Relaxed structures from a DFT study of these cases:
- an O vacancy with added N near the interface of orthorhombic Hf0.5Zr0.5O2(100) on amorphous SiO2
- an O vacancy near the interface of orthorhombic Hf0.5Zr0.5O2(100) on amorphous SiO2

They can include metastable forms and reference structures, such as a clean host or a free molecule. Learned potentials proposed many of the starting structures, and made any amorphous part.

A periodic cell (Hf25NO173Si37Zr25, charge +1), relaxed in HSE06:
261
Lattice="11.3069 0 0 0.0483 11.343 0 0 0 25.8547" pbc="T T T"
O 9.686 7.963 0.023
O 11.21 10.232 0.038
O 6.752 1.037 0.179
O 2.879 5.967 0.188
O 4.956 7.619 0.247
O 9.313 1.87 0.299
O 0.333 6.749 0.343
O 7.266 8.82 0.264
O 4.896 4.103 0.427
O 2.451 10.892 0.365
Zr 2.42 1.805 0.94
Hf 1.087 4.929 0.927
Zr 9.111 4.102 0.962
Hf 3.555 9.262 1.048
Zr 11.292 8.576 1.199
Zr 4.652 5.812 1.312
Zr 6.834 10.664 1.285
Hf 10.469 0.579 1.435
Hf 5.921 2.755 1.377
Hf 8.229 7.378 1.413
O 4.243 1.588 1.787
O 8.794 10.725 1.76
O 10.907 3.696 1.855
O 6.591 6.185 1.89
O 1.853 8.443 1.899
O 7.694 3.311 2.448
O 2.021 3.396 2.433
O 5.321 10.083 2.421
O 0.931 1.078 2.464
O 8.889 5.596 2.603
O 9.908 7.916 2.57
O 3.232 5.58 2.694
O 4.151 7.917 2.672
O 11.032 10.214 2.701
O 6.483 1.009 2.759
O 5.3 4.019 3.02
O 0.716 6.135 2.962
O 7.486 8.682 2.972
O 9.8 1.608 3.116
O 3.01 10.739 3.054
Zr 4.591 0.496 3.618
Zr 0.262 2.833 3.613
Zr 2.416 7.314 3.617
Zr 7.057 5.103 3.661
Zr 9.265 9.682 3.724
Hf 7.959 1.796 4.029
Hf 3.43 4.063 4.026
Hf 10.311 6.286 4.02
Hf 5.644 8.584 3.971
Hf 1.254 10.869 3.995
O 3.51 1.976 4.483
O 10.352 4.229 4.537
O 5.836 6.529 4.491
O 1.26 8.786 4.53
O 8.113 11.09 4.553
O 5.065 10.337 5.049
O 0.518 1.274 5.052
O 7.311 3.545 5.072
O 2.756 5.808 5.142
O 9.577 8.084 5.061
O 1.683 3.543 5.238
O 8.477 5.813 5.231
O 3.949 8.072 5.283
O 10.718 10.371 5.303
O 6.207 1.28 5.355
O 4.695 4.256 5.72
O 0.183 6.526 5.741
O 6.973 8.821 5.679
O 2.469 11.083 5.74
O 9.186 2.013 5.778
Zr 2.299 1.79 6.288
Zr 9.12 4.072 6.295
Zr 4.573 6.335 6.283
Zr 0.07 8.621 6.277
Zr 6.866 10.875 6.292
Hf 10.372 0.621 6.641
Hf 8.127 7.418 6.587
Hf 3.642 9.673 6.619
Hf 5.867 2.871 6.656
Hf 1.371 5.129 6.66
O 6.426 6.245 7.125
O 4.137 1.735 7.195
O 10.951 3.981 7.195
O 1.902 8.579 7.178
O 8.677 10.848 7.218
O 0.83 1.137 7.647
O 9.888 7.959 7.648
O 7.629 3.434 7.723
O 3.146 5.662 7.713
O 5.398 10.243 7.683
O 8.781 5.687 7.844
O 1.996 3.399 7.935
O 4.257 7.983 7.878
O 11.027 10.216 7.887
O 6.523 1.161 7.994
O 7.516 8.583 8.322
O 5.252 3.969 8.416
O 0.763 6.272 8.372
O 3.058 10.812 8.395
O 9.773 1.767 8.464
Zr 4.717 0.656 8.938
Zr 6.943 5.215 8.898
Zr 2.476 7.452 8.895
Zr 9.224 9.725 8.908
Zr 0.197 2.891 8.951
Hf 10.214 6.409 9.184
Hf 1.222 10.802 9.21
Hf 7.93 1.942 9.341
Hf 3.429 4.07 9.335
Hf 5.694 8.708 9.258
O 5.731 6.641 9.697
O 10.321 4.337 9.842
O 1.243 8.774 9.771
O 3.513 1.989 9.946
O 8.306 11.297 10.031
O 0.535 1.207 10.197
O 9.601 8.131 10.209
O 2.738 5.853 10.282
O 5.109 10.474 10.319
O 7.332 3.702 10.411
O 8.413 5.945 10.379
O 3.883 8.213 10.546
O 10.721 10.338 10.455
O 6.16 1.471 10.589
O 1.626 3.562 10.627
O 7.017 9.008 10.895
O 4.683 4.315 11.036
O 11.267 6.559 11.099
O 2.315 10.936 11.109
O 9.106 2.193 11.257
Zr 2.239 1.609 11.525
Zr 9.076 4.295 11.518
Zr 4.467 6.42 11.453
Hf 10.178 0.523 11.636
Zr 0.085 8.638 11.6
Zr 6.735 11.028 11.576
Hf 8.168 7.546 11.729
Hf 1.28 5.307 11.879
Hf 5.95 3.091 12.102
O 6.397 6.373 12.164
Hf 3.547 9.613 12.177
N 1.907 8.263 12.399
O 10.918 4.023 12.513
O 0.373 1.55 12.644
O 8.488 10.918 12.693
O 9.642 8.464 12.787
O 3.62 1.048 12.888
O 3.11 5.748 12.864
O 8.828 5.88 12.967
O 6.222 1.296 13.096
O 4.665 7.788 13.129
O 5.303 10.445 13.059
O 10.812 10.572 13.133
O 7.498 3.885 13.21
O 1.972 3.304 13.282
Si 0.352 2.944 13.446
O 7.285 8.345 13.48
O 4.618 3.42 13.594
Si 6.131 7.277 13.563
O 0.993 8.458 13.562
Si 9.404 9.872 13.581
Si 4.912 0.557 13.76
O 0.911 5.793 13.83
Si 7.864 5.226 14.129
O 2.982 9.952 14.097
Si 2.398 6.081 14.349
Si 3.245 3.504 14.4
O 6.543 6.09 14.62
Si 2.038 8.892 14.813
O 11.06 2.769 14.88
O 2.703 7.443 15.14
O 9.012 9.739 15.12
O 2.997 4.864 15.226
O 4.871 0.718 15.379
O 2.91 2.312 15.447
O 8.749 5.023 15.454
O 0.312 0.381 15.96
Si 11.034 1.849 16.208
O 1.337 9.38 16.176
O 9.511 7.424 16.323
Si 4.155 1.831 16.358
O 5.046 3.189 16.529
O 9.478 1.673 16.593
Si 9.095 8.978 16.556
Si 9.412 5.847 16.693
Si 0.43 10.456 16.971
O 10.801 5.105 17.082
O 0.515 2.687 17.336
O 7.475 3.165 17.306
O 10.305 9.757 17.305
O 7.691 9.096 17.392
Si 6.011 3.644 17.746
O 3.727 1.367 17.851
Si 8.668 2.26 17.86
O 8.581 5.702 18.049
Si 11.065 3.883 18.131
O 6.056 5.218 18.146
O 0.984 11.054 18.378
O 8.045 1.044 18.702
O 9.699 3.196 18.695
Si 7.053 8.934 18.905
O 5.549 2.786 19.029
Si 7.309 5.86 18.997
O 5.446 9.079 19.212
Si 4.275 1.844 19.326
O 0.663 4.347 19.35
O 7.29 7.416 19.367
O 1.307 6.89 19.718
O 7.832 10.007 19.829
Si 8.502 0.104 19.931
Si 0.359 10.874 19.876
O 10.139 11.325 19.881
O 4.75 0.541 20.123
O 0.461 9.302 20.131
O 3.294 2.639 20.358
O 7.457 5.05 20.378
Si 1.185 5.427 20.395
O 3.051 8.77 20.424
Si 1.535 8.223 20.608
Si 4.661 8.8 20.629
O 2.654 5.069 20.92
O 1.047 0.349 21.056
O 5.093 4.297 21.236
O 8.114 0.842 21.296
Si 3.572 3.863 21.421
O 5.134 7.441 21.373
Si 4.716 0.171 21.703
Si 6.604 4.589 21.67
O 0.21 5.504 21.688
O 5.062 9.94 21.709
O 1.104 7.912 22.14
O 7.286 3.237 22.213
O 3.288 0.446 22.35
Si 7.306 1.643 22.41
Si 1.7 0.605 22.508
O 5.811 1.043 22.506
O 6.516 5.756 22.794
Si 0.47 6.596 22.86
Si 5.463 6.987 22.895
O 3.34 3.613 23.01
O 1.365 2.073 23.114
O 4.112 6.616 23.687
O 10.414 6.747 23.706
O 1.252 10.89 23.652
O 8.107 1.4 23.799
O 6.168 8.181 23.76
O 1.623 6.172 23.894
Si 2.467 2.796 24.104
Si 2.846 6.895 24.686
O 3.273 1.695 24.956
O 2.682 8.425 25.177
Si 1.15 11.07 25.242
Si 7.937 1.884 25.3
Si 10.19 6.42 25.29
Si 5.887 8.643 25.262
O 1.846 3.541 25.467
O 10.674 4.77 25.535
O 7.442 3.381 25.672
O 5.217 10.068 25.652
O 0.593 1.185 25.784
O 8.645 5.877 25.846

A periodic cell (Hf25NO173Si37Zr25, charge +1), relaxed in HSE06:
261
Lattice="11.3069 0 0 0.0483 11.343 0 0 0 25.8547" pbc="T T T"
O 9.69 7.976 0.023
O 11.206 10.247 0.054
O 6.747 1.056 0.19
O 2.881 5.989 0.17
O 4.956 7.64 0.243
O 9.314 1.882 0.298
O 0.344 6.77 0.329
O 7.269 8.837 0.267
O 4.899 4.121 0.42
O 2.454 10.912 0.379
Hf 1.094 4.96 0.945
Zr 2.418 1.822 0.954
Zr 9.118 4.115 0.957
Hf 3.558 9.281 1.053
Zr 11.296 8.585 1.203
Zr 4.652 5.831 1.299
Zr 6.835 10.68 1.288
Hf 10.468 0.593 1.439
Hf 5.919 2.773 1.374
Hf 8.23 7.39 1.408
O 4.245 1.609 1.797
O 8.793 10.739 1.764
O 10.913 3.708 1.853
O 6.592 6.199 1.882
O 1.859 8.456 1.899
O 7.694 3.323 2.443
O 5.327 10.091 2.425
O 0.933 1.087 2.464
O 2.022 3.402 2.45
O 8.891 5.607 2.599
O 9.908 7.927 2.568
O 3.219 5.587 2.668
O 4.157 7.923 2.671
O 11.033 10.225 2.7
O 6.481 1.021 2.762
O 0.714 6.15 2.945
O 5.301 4.04 3.014
O 7.491 8.688 2.974
O 3.019 10.749 3.042
O 9.799 1.623 3.113
Zr 4.595 0.506 3.619
Zr 0.262 2.844 3.615
Zr 2.423 7.324 3.614
Zr 7.062 5.114 3.654
Zr 9.268 9.694 3.722
Hf 7.958 1.812 4.025
Hf 3.435 4.077 4.017
Hf 10.313 6.299 4.015
Hf 5.652 8.594 3.97
Hf 1.261 10.88 3.986
O 3.527 1.992 4.487
O 10.361 4.247 4.535
O 5.844 6.541 4.486
O 1.27 8.799 4.522
O 8.118 11.105 4.551
O 0.525 1.282 5.036
O 7.313 3.561 5.067
O 2.766 5.815 5.121
O 9.583 8.096 5.06
O 5.077 10.348 5.053
O 1.693 3.549 5.24
O 8.484 5.827 5.23
O 3.958 8.082 5.28
O 10.725 10.379 5.286
O 6.212 1.295 5.361
O 4.703 4.269 5.715
O 0.201 6.542 5.718
O 6.979 8.831 5.683
O 2.491 11.096 5.719
O 9.192 2.034 5.761
Zr 2.322 1.798 6.281
Zr 9.121 4.088 6.294
Zr 4.589 6.343 6.274
Zr 0.083 8.632 6.266
Zr 6.869 10.889 6.292
Hf 10.373 0.637 6.609
Hf 1.374 5.138 6.644
Hf 8.137 7.43 6.585
Hf 3.663 9.687 6.619
Hf 5.873 2.888 6.662
O 6.44 6.256 7.12
O 4.143 1.771 7.223
O 10.953 4.005 7.185
O 1.919 8.606 7.169
O 8.681 10.865 7.203
O 0.831 1.144 7.599
O 9.899 7.972 7.645
O 7.639 3.448 7.721
O 3.15 5.674 7.681
O 5.422 10.249 7.703
O 1.997 3.409 7.943
O 8.797 5.705 7.853
O 4.274 7.995 7.878
O 11.034 10.222 7.85
O 6.52 1.174 8
O 0.768 6.31 8.333
O 7.531 8.588 8.332
O 9.784 1.787 8.428
O 5.267 4.002 8.413
O 3.082 10.863 8.35
Zr 0.188 2.912 8.942
Zr 6.959 5.238 8.901
Zr 2.495 7.437 8.864
Zr 9.235 9.745 8.889
Zr 4.74 0.657 8.963
Hf 1.232 10.866 9.13
Hf 10.229 6.455 9.188
Hf 7.946 1.934 9.341
Hf 3.449 4.065 9.328
Hf 5.722 8.713 9.277
O 5.735 6.652 9.69
O 1.298 8.811 9.757
O 10.4 4.419 9.878
O 3.586 2.012 10.01
O 8.316 11.283 10.004
O 0.639 1.255 10.109
O 2.76 5.838 10.237
O 9.611 8.175 10.228
O 7.324 3.712 10.398
O 8.446 5.975 10.394
O 10.744 10.399 10.402
O 5.058 10.462 10.357
O 3.89 8.206 10.541
O 6.22 1.448 10.632
O 1.641 3.548 10.617
O 7.014 8.999 10.943
O 4.697 4.337 11.044
O 0.131 6.672 11.026
O 2.332 10.967 10.985
O 9.176 2.226 11.138
Zr 2.187 1.605 11.494
Zr 9.05 4.286 11.498
Zr 4.481 6.413 11.458
Zr 0.16 8.748 11.496
Hf 10.001 0.443 11.689
Zr 6.797 10.995 11.7
Hf 1.215 5.244 11.814
Hf 8.224 7.562 11.803
Hf 3.594 9.701 11.991
Hf 5.93 3.06 12.079
O 6.416 6.364 12.145
O 10.872 3.98 12.504
O 0.283 1.482 12.615
N 1.936 8.667 12.625
O 8.471 11.173 12.639
O 2.97 5.847 12.774
O 9.855 8.225 12.834
O 3.452 0.837 12.948
O 8.808 5.812 12.979
O 10.934 10.348 13.01
O 6.082 1.281 13.12
O 7.473 3.819 13.212
O 4.657 7.718 13.176
O 5.218 10.377 13.158
O 1.895 3.252 13.266
Si 0.277 2.87 13.421
O 4.503 3.347 13.519
O 7.316 8.279 13.511
Si 6.139 7.227 13.567
O 0.796 5.817 13.75
Si 4.812 0.518 13.789
O 2.292 9.599 13.751
Si 10.229 9.281 14.024
Si 7.848 5.159 14.14
Si 2.274 6.099 14.277
Si 3.167 3.483 14.371
O 6.52 6.015 14.609
O 0.134 8.591 14.846
O 11.009 2.703 14.867
O 2.935 4.886 15.119
Si 1.699 8.798 15.096
O 9.125 9.613 15.149
O 2.49 7.407 15.184
O 4.745 0.677 15.409
O 2.851 2.343 15.473
O 8.724 4.985 15.477
O 0.319 0.331 15.965
Si 11.012 1.795 16.204
Si 4.089 1.834 16.38
O 5.031 3.159 16.533
O 9.479 7.358 16.47
O 1.801 9.626 16.48
O 9.465 1.597 16.606
Si 9.203 8.949 16.646
Si 9.39 5.772 16.741
O 10.788 5.032 17.09
Si 0.566 10.509 17.089
O 0.503 2.641 17.32
O 7.459 3.084 17.328
O 10.496 9.666 17.343
O 7.807 9.175 17.472
Si 6.002 3.595 17.758
O 3.658 1.389 17.876
Si 8.657 2.181 17.876
Si 11.053 3.817 18.143
O 8.583 5.559 18.103
O 6.053 5.169 18.159
O 0.954 11.25 18.471
O 8.042 0.957 18.713
O 9.7 3.105 18.712
Si 7.09 8.923 18.935
O 5.522 2.753 19.044
Si 7.303 5.812 19.015
O 5.476 9.064 19.21
Si 4.231 1.839 19.348
O 7.314 7.382 19.313
O 0.644 4.307 19.361
O 1.271 6.873 19.695
O 7.814 9.963 19.94
Si 0.348 10.913 19.941
Si 8.477 0.067 19.986
O 10.107 11.262 19.978
O 4.695 0.523 20.133
O 0.541 9.335 20.069
O 3.272 2.643 20.391
O 7.436 5.052 20.424
Si 1.157 5.413 20.386
O 3.079 8.699 20.402
Si 1.545 8.207 20.574
Si 4.682 8.781 20.62
O 2.631 5.077 20.917
O 1.006 0.383 21.129
O 5.071 4.315 21.245
O 8.081 0.869 21.306
Si 3.552 3.88 21.436
O 5.189 7.436 21.368
Si 4.689 0.156 21.714
Si 6.577 4.592 21.708
O 0.19 5.505 21.685
O 5.036 9.926 21.71
O 1.073 7.924 22.101
O 7.241 3.238 22.259
O 3.272 0.439 22.381
Si 7.273 1.643 22.433
O 5.784 1.028 22.515
Si 1.692 0.623 22.559
O 6.498 5.75 22.84
Si 0.457 6.611 22.843
Si 5.472 7.004 22.905
O 3.328 3.646 23.029
O 1.366 2.092 23.158
O 4.101 6.664 23.673
O 10.407 6.762 23.699
O 1.244 10.893 23.681
O 8.089 1.389 23.811
O 6.18 8.199 23.764
O 1.619 6.209 23.874
Si 2.474 2.822 24.132
Si 2.837 6.927 24.677
O 3.288 1.721 24.974
O 2.675 8.454 25.18
Si 7.934 1.896 25.305
Si 10.195 6.436 25.285
Si 5.891 8.664 25.264
Si 1.148 11.082 25.266
O 1.853 3.559 25.495
O 10.683 4.79 25.54
O 7.445 3.395 25.668
O 5.221 10.088 25.654
O 0.593 1.201 25.794
O 8.649 5.89 25.841

A periodic cell (Hf25NO173Si37Zr25, net moment 1 μB), relaxed in HSE06:
261
Lattice="11.3069 0 0 0.0483 11.343 0 0 0 25.8547" pbc="T T T"
O 9.698 7.98 0.023
O 11.209 10.249 0.058
O 6.751 1.062 0.183
O 2.891 5.995 0.166
O 4.965 7.642 0.241
O 9.319 1.889 0.292
O 0.356 6.78 0.323
O 7.277 8.846 0.26
O 4.908 4.136 0.414
O 2.458 10.918 0.382
Zr 2.415 1.831 0.964
Zr 9.12 4.125 0.962
Hf 1.102 4.972 0.96
Hf 3.566 9.29 1.06
Zr 11.299 8.59 1.213
Zr 4.654 5.838 1.311
Zr 6.838 10.687 1.29
Hf 10.466 0.602 1.446
Hf 5.919 2.783 1.373
Hf 8.233 7.397 1.409
O 4.244 1.62 1.791
O 8.795 10.751 1.757
O 10.915 3.714 1.851
O 6.596 6.207 1.88
O 1.865 8.461 1.892
O 7.691 3.331 2.439
O 2.019 3.409 2.448
O 5.319 10.095 2.41
O 0.933 1.095 2.466
O 8.893 5.614 2.593
O 9.906 7.934 2.568
O 3.205 5.591 2.666
O 4.159 7.921 2.664
O 11.032 10.233 2.698
O 6.477 1.028 2.754
O 0.708 6.159 2.94
O 5.295 4.055 3.006
O 7.487 8.703 2.959
O 3.016 10.755 3.039
O 9.796 1.633 3.11
Zr 4.592 0.516 3.621
Zr 0.258 2.854 3.624
Zr 2.425 7.334 3.623
Zr 7.062 5.123 3.66
Zr 9.268 9.701 3.73
Hf 7.953 1.819 4.029
Hf 3.432 4.086 4.027
Hf 10.31 6.305 4.024
Hf 5.652 8.601 3.968
Hf 1.259 10.889 3.991
O 3.518 2.001 4.474
O 10.352 4.253 4.528
O 5.84 6.547 4.48
O 1.262 8.804 4.511
O 8.11 11.112 4.534
O 0.519 1.292 5.035
O 5.073 10.355 5.033
O 7.306 3.568 5.064
O 2.761 5.826 5.126
O 9.578 8.102 5.057
O 1.69 3.559 5.238
O 8.48 5.833 5.223
O 3.954 8.091 5.265
O 10.723 10.387 5.278
O 6.206 1.304 5.351
O 4.694 4.276 5.717
O 0.195 6.544 5.721
O 6.975 8.837 5.665
O 2.484 11.104 5.719
O 9.184 2.039 5.756
Zr 2.315 1.81 6.292
Zr 9.11 4.091 6.305
Zr 4.578 6.356 6.285
Zr 0.078 8.641 6.273
Zr 6.859 10.899 6.292
Hf 10.374 0.647 6.617
Hf 8.121 7.436 6.591
Hf 3.656 9.695 6.616
Hf 5.86 2.89 6.674
Hf 1.369 5.145 6.664
O 6.422 6.259 7.119
O 1.925 8.585 7.143
O 4.137 1.759 7.197
O 10.95 4.003 7.172
O 8.682 10.863 7.177
O 0.835 1.149 7.602
O 9.893 7.971 7.635
O 7.627 3.449 7.722
O 3.147 5.686 7.7
O 5.408 10.259 7.658
O 8.761 5.705 7.835
O 11.041 10.231 7.83
O 1.995 3.416 7.946
O 4.278 8.001 7.859
O 6.524 1.18 7.992
O 0.762 6.289 8.349
O 7.525 8.599 8.313
O 9.784 1.771 8.423
O 5.242 3.976 8.427
O 3.074 10.839 8.376
Zr 6.926 5.237 8.924
Zr 2.512 7.451 8.87
Zr 9.224 9.764 8.876
Zr 4.748 0.662 8.97
Zr 0.188 2.908 8.957
Hf 10.199 6.425 9.163
Hf 1.228 10.847 9.156
Hf 5.711 8.727 9.284
Hf 7.943 1.952 9.355
Hf 3.423 4.061 9.378
O 5.701 6.638 9.694
O 1.217 8.777 9.673
O 10.288 4.354 9.794
O 3.542 1.994 10.009
O 8.303 11.299 9.976
O 0.656 1.247 10.111
O 9.596 8.183 10.213
O 2.748 5.867 10.272
O 5.168 10.492 10.257
O 7.319 3.724 10.415
O 8.406 5.991 10.388
O 10.72 10.403 10.357
O 3.91 8.247 10.515
O 6.205 1.478 10.631
O 1.619 3.603 10.645
O 7.024 8.982 10.937
O 11.21 6.535 11.014
O 9.177 2.231 11.15
O 4.678 4.338 11.058
O 2.267 10.871 11.108
Zr 0.081 8.664 11.418
Zr 2.179 1.589 11.525
Zr 9.071 4.304 11.487
Zr 4.434 6.448 11.479
Hf 9.996 0.433 11.672
Zr 6.758 10.991 11.678
Hf 8.22 7.569 11.817
Hf 1.269 5.404 11.882
Hf 5.915 3.072 12.112
N 1.929 7.995 12.124
O 6.381 6.402 12.153
Hf 3.391 9.532 12.246
O 10.895 4.05 12.518
O 0.262 1.514 12.605
O 8.476 11.131 12.597
O 3.12 5.702 12.921
O 9.875 8.192 12.866
O 10.992 10.309 12.931
O 3.469 0.975 12.962
O 8.78 5.825 12.981
O 6.096 1.275 13.124
O 5.18 10.402 13.08
O 7.46 3.83 13.231
O 4.64 7.773 13.187
O 1.906 3.265 13.29
Si 0.286 2.909 13.406
O 7.308 8.304 13.524
O 4.545 3.379 13.593
Si 6.123 7.261 13.571
Si 4.803 0.518 13.771
O 0.874 5.886 13.812
Si 10.341 9.268 14.008
Si 7.821 5.175 14.139
O 2.625 9.781 14.062
Si 3.175 3.488 14.398
Si 2.361 6.087 14.371
O 6.5 6.045 14.614
O 0.308 8.645 14.772
O 11.029 2.696 14.859
O 9.231 9.601 15.131
O 2.906 4.84 15.246
O 2.587 7.428 15.223
Si 1.868 8.883 15.152
O 4.771 0.651 15.4
O 2.871 2.317 15.482
O 8.704 5.002 15.478
O 0.358 0.304 15.975
Si 11.058 1.779 16.186
Si 4.113 1.803 16.369
O 5.066 3.122 16.538
O 9.523 7.357 16.464
O 9.51 1.579 16.599
Si 9.231 8.946 16.63
O 1.79 9.559 16.638
Si 9.408 5.771 16.728
O 10.801 5.016 17.062
Si 0.567 10.5 17.13
O 0.54 2.638 17.305
O 7.496 3.059 17.334
O 7.811 9.158 17.433
O 10.48 9.679 17.379
Si 6.034 3.563 17.753
O 3.69 1.367 17.877
Si 8.703 2.16 17.867
Si 11.083 3.81 18.12
O 6.084 5.141 18.145
O 8.618 5.561 18.104
O 0.896 11.306 18.496
O 8.1 0.931 18.705
O 9.738 3.091 18.704
Si 7.096 8.913 18.898
Si 7.323 5.8 18.999
O 5.555 2.736 19.052
O 5.485 9.065 19.198
Si 4.254 1.829 19.345
O 0.659 4.32 19.343
O 7.309 7.372 19.28
O 1.295 6.879 19.694
O 7.822 9.941 19.912
Si 8.477 0.045 19.996
Si 0.346 10.925 19.97
O 4.709 0.521 20.147
O 0.581 9.349 20.058
O 10.101 11.229 20.088
O 3.295 2.641 20.386
O 7.452 5.057 20.419
Si 1.169 5.418 20.378
O 3.104 8.698 20.415
Si 1.568 8.213 20.572
Si 4.708 8.784 20.617
O 2.636 5.07 20.918
O 1.018 0.397 21.145
O 5.079 4.33 21.236
O 8.022 0.851 21.295
Si 3.565 3.878 21.434
O 5.218 7.44 21.365
Si 4.696 0.154 21.727
Si 6.586 4.598 21.699
O 0.198 5.514 21.675
O 5.066 9.928 21.71
O 1.077 7.932 22.094
O 7.242 3.238 22.247
O 3.277 0.419 22.392
Si 7.259 1.645 22.438
O 5.768 1.041 22.544
Si 1.701 0.627 22.575
O 6.513 5.751 22.837
Si 0.468 6.617 22.839
Si 5.487 7.006 22.904
O 3.347 3.643 23.026
O 1.382 2.1 23.165
O 4.113 6.666 23.665
O 10.42 6.765 23.697
O 1.242 10.899 23.69
O 8.093 1.399 23.805
O 6.193 8.201 23.764
O 1.635 6.216 23.863
Si 2.49 2.831 24.141
Si 2.85 6.934 24.675
O 3.297 1.728 24.981
O 2.692 8.462 25.171
Si 7.938 1.903 25.304
Si 10.205 6.442 25.287
Si 5.897 8.669 25.264
Si 1.149 11.086 25.277
O 1.862 3.57 25.498
O 10.691 4.799 25.545
O 5.226 10.093 25.646
O 7.45 3.403 25.663
O 0.595 1.207 25.797
O 8.655 5.896 25.836
